Relaxed crystal structures

MoSi2N4 (P63/mmc), relaxed in HSE06:
{"group": "P6_3/mmc", "cell": {"a": 2.884, "c": 21.139}, "sites": [["Mo", "2b", 0, 0, 0.25], ["N", "4f", "1/3", "2/3", 0.1918], ["Si", "4f", "1/3", "2/3", 0.1097], ["N", "4f", "1/3", "2/3", 0.5862]]}

TiSi2N4 (P63/mmc), relaxed in HSE06:
{"group": "P6_3/mmc", "cell": {"a": 2.911, "c": 20.827}, "sites": [["Ti", "2b", 0, 0, 0.25], ["N", "4f", "1/3", "2/3", 0.1938], ["Si", "4f", "1/3", "2/3", 0.1101], ["N", "4f", "1/3", "2/3", 0.5863]]}

SiSe2 (I-42d), relaxed in HSE06:
{"group": "I-42d", "cell": {"a": 5.91, "c": 9.14}, "sites": [["Si", "4a", 0, 0, 0], ["Se", "8d", 0.223, 0.25, 0.125]]}

SiS2 (I-42d), relaxed in HSE06:
{"group": "I-42d", "cell": {"a": 10.8, "c": 18.384}, "sites": [["Si", "16e", 0.087, 0.1267, 0.0632], ["S", "8d", 0.1997, 0.25, 0.125], ["S", "8c", 0, 0, 0.136], ["S", "16e", 0.2296, 0.0421, -0.0002]]}

SiSe2 (I-42d), relaxed in HSE06:
{"group": "I-42d", "cell": {"a": 11.409, "c": 19.432}, "sites": [["Si", "16e", 0.0871, 0.1265, 0.063], ["Se", "8d", 0.2038, 0.25, 0.125], ["Se", "8c", 0, 0, 0.1381], ["Se", "16e", 0.2333, 0.0432, -0.0008]]}

SiSe2 (I-4), relaxed in HSE06:
{"group": "I-4", "cell": {"a": 8.858, "c": 14.433}, "sites": [["Si", "2c", 0, 0.5, 0.25], ["Si", "8g", 0.0707, 0.185, 0.0844], ["Se", "8g", 0.1811, 0.3743, 0.1684], ["Se", "4e", 0, 0, 0.1851], ["Se", "8g", 0.2799, 0.1249, -0.0008]]}

Si5Se6S4 (I-4), relaxed in r2SCAN:
{"group": "I-4", "cell": {"a": 8.851, "c": 13.872}, "sites": [["Si", "2c", 0, 0.5, 0.25], ["Si", "8g", 0.0707, 0.1812, 0.0829], ["Se", "8g", 0.1818, 0.3757, 0.1645], ["Se", "4e", 0, 0, 0.1903], ["S", "8g", 0.2642, 0.1146, -0.0002]]}

SnSi4Se6S4 (I-4), relaxed in HSE06:
{"group": "I-4", "cell": {"a": 8.877, "c": 14.493}, "sites": [["Sn", "2c", 0, 0.5, 0.25], ["Si", "8g", 0.0821, 0.1757, 0.0794], ["Se", "8g", 0.2013, 0.3623, 0.1576], ["Se", "4e", 0, 0, 0.1819], ["S", "8g", 0.2696, 0.0971, -0.0002]]}

Si3Se5S (P42/m), relaxed in r2SCAN:
{"group": "P4_2/m", "cell": {"a": 8.489, "c": 20.175}, "sites": [["Si", "4i", 0, 0.5, 0.432], ["Si", "8k", 0.0791, 0.19, 0.3113], ["Se", "8k", 0.1965, 0.3829, 0.373], ["Se", "4g", 0, 0, 0.3842], ["S", "4j", 0.3483, 0.1205, 0], ["Se", "8k", 0.2932, 0.124, 0.2485]]}

SiSe2 (I-4), relaxed in r2SCAN:
{"group": "I-4", "cell": {"a": 8.489, "c": 26.41}, "sites": [["Si", "2c", 0, 0.5, 0.25], ["Si", "4f", 0, 0.5, 0.1396], ["Si", "8g", 0.0793, 0.1903, 0.0468], ["Se", "8g", 0.1964, 0.3831, 0.094], ["Se", "4e", 0, 0, 0.1024], ["Se", "8g", 0.2934, 0.124, -0.0011], ["Se", "8g", 0.1296, 0.6614, 0.1947]]}

SiSe2 (I-4), relaxed in HSE06:
{"group": "I-4", "cell": {"a": 8.556, "c": 26.352}, "sites": [["Si", "2c", 0, 0.5, 0.25], ["Si", "4f", 0, 0.5, 0.1392], ["Si", "8g", 0.0776, 0.1887, 0.0467], ["Se", "8g", 0.1932, 0.3812, 0.0936], ["Se", "4e", 0, 0, 0.1024], ["Se", "8g", 0.2906, 0.1237, -0.001], ["Se", "8g", 0.1309, 0.6573, 0.1945]]}

Si7Se12S2 (I-4), relaxed in r2SCAN:
{"group": "I-4", "cell": {"a": 8.299, "c": 26.682}, "sites": [["Si", "2c", 0, 0.5, 0.25], ["Si", "4f", 0, 0.5, 0.1409], ["Si", "8g", 0.0791, 0.1885, 0.0467], ["Se", "8g", 0.1998, 0.3785, 0.0959], ["S", "4e", 0, 0, 0.0958], ["Se", "8g", 0.2974, 0.1274, -0.0018], ["Se", "8g", 0.1341, 0.664, 0.1953]]}

GeSi6Se12S2 (I-4), relaxed in r2SCAN:
{"group": "I-4", "cell": {"a": 8.29, "c": 27.009}, "sites": [["Ge", "2c", 0, 0.5, 0.25], ["Si", "4f", 0, 0.5, 0.1394], ["Si", "8g", 0.0793, 0.1888, 0.0461], ["Se", "8g", 0.2001, 0.3788, 0.0948], ["S", "4e", 0, 0, 0.0946], ["Se", "8g", 0.2977, 0.1275, -0.0018], ["Se", "8g", 0.1357, 0.6668, 0.1924]]}

Si7Se12S2 (I-4), relaxed in HSE06:
{"group": "I-4", "cell": {"a": 8.375, "c": 26.613}, "sites": [["Si", "2c", 0, 0.5, 0.25], ["Si", "4f", 0, 0.5, 0.1405], ["Si", "8g", 0.0776, 0.1867, 0.0466], ["Se", "8g", 0.1962, 0.3767, 0.0954], ["S", "4e", 0, 0, 0.0958], ["Se", "8g", 0.2944, 0.126, -0.0015], ["Se", "8g", 0.1355, 0.6594, 0.1951]]}

Si7Se12S2 (Ibam), relaxed in HSE06:
{"group": "Ibam", "cell": {"a": 6.498, "b": 11.096, "c": 40.911}, "sites": [["Si", "4a", 0, 0, 0.25], ["Si", "8h", 0, 0, 0.0342], ["Si", "8h", 0, 0, 0.106], ["Si", "8h", 0, 0, 0.178], ["S", "8j", 0.176, 0.1027, 0], ["Se", "16k", 0.1901, 0.8896, 0.07], ["Se", "16k", 0.1902, 0.1102, 0.142], ["Se", "16k", 0.1902, 0.8898, 0.214]]}

Si7Se12S2 (I-42d), relaxed in HSE06:
{"group": "I-42d", "cell": {"a": 5.81, "c": 79.065}, "sites": [["Si", "4a", 0, 0, 0], ["Si", "8c", 0, 0, 0.0373], ["Si", "8c", 0, 0, 0.0746], ["Si", "8c", 0, 0, 0.1114], ["S", "8d", 0.2059, 0.25, 0.125], ["Se", "16e", 0.7845, 0.2067, 0.0186], ["Se", "16e", 0.2017, 0.22, 0.056], ["Se", "16e", 0.7653, 0.1885, 0.0931]]}

Si7Se12S2 (C2), relaxed in HSE06:
{"group": "I2", "cell": {"a": 8.551, "b": 26.032, "c": 8.553, "beta": 89.94}, "sites": [["Si", "2b", 0.5, 0.1408, 0], ["Si", "2b", 0.5, 0.2473, 0], ["Si", "2b", 0.5, 0.3591, 0], ["Si", "4c", 0.1886, 0.0474, 0.0773], ["Si", "4c", 0.9223, 0.9527, 0.1887], ["Se", "4c", 0.381, 0.0949, 0.1932], ["Se", "4c", 0.8067, 0.9053, 0.3815], ["Se", "2a", 0, 0.1038, 0], ["Se", "2a", 0, 0.8963, 0], ["Se", "4c", 0.1236, 0.9991, 0.2904], ["Se", "4c", 0.7093, 0.001, 0.1239], ["S", "4c", 0.6465, 0.1939, 0.121], ["Se", "4c", 0.3694, 0.3031, 0.1579]]}
